Relaxed surfaces of MgRh2Sn2 (P-3m1)

Miller indices refer to the conventional cell with roughly a = 4.5 Å, c = 5.3 Å. A slab's termination, or an adsorbate's site, needn't be the most stable one. Unless it was free, the lattice is the bulk crystal's, which may come from another functional.

A (0001) slab (2 Mg, 4 Rh and 4 Sn atoms), relaxed in RPBE:
10
Lattice="4.5513 0 0 -2.2756 3.9415 0 0 0 23.4518" pbc="T T F"
Sn 0 2.628 7.198
Rh 2.276 1.314 8.11
Mg 0 0 8.948
Rh 0 2.628 9.951
Sn 2.276 1.314 10.782
Sn 0 2.628 12.67
Rh 2.276 1.314 13.501
Mg 0 0 14.504
Rh 0 2.628 15.342
Sn 2.276 1.314 16.253

A (0001) slab with H added as an adsorbate (1 H, 6 Mg, 12 Rh and 12 Sn atoms), relaxed in RPBE with the first 18 atoms held:
31
Lattice="0 7.883 0 -6.8269 3.9415 0 0 0 23.4518" pbc="T T F"
Sn -4.551 2.628 5.948
Sn 0 2.628 5.948
Sn -2.276 6.569 5.948
Rh -2.276 1.314 6.86
Rh -4.551 5.255 6.86
Rh 0 5.255 6.86
Mg 0 0 7.698
Mg -2.276 3.942 7.698
Mg -4.551 7.883 7.698
Rh -4.551 2.628 8.701
Rh 0 2.628 8.701
Rh -2.276 6.569 8.701
Sn -2.276 1.314 9.532
Sn -4.551 5.255 9.532
Sn 0 5.255 9.532
Sn -4.551 2.628 11.42
Sn 0 2.628 11.42
Sn -2.276 6.569 11.42
Rh -2.269 1.318 12.255
Rh 0 5.247 12.255
Rh -4.557 5.259 12.254
Mg -0.001 0.02 13.24
Mg -2.261 3.933 13.237
Mg -4.568 7.874 13.24
Rh -2.277 6.572 14.105
Rh -4.554 10.511 14.105
Rh -0.004 2.63 14.233
Sn -4.498 5.225 14.994
Sn -0.003 5.314 14.994
Sn -2.328 9.17 14.994
H -6.775 6.539 15.847
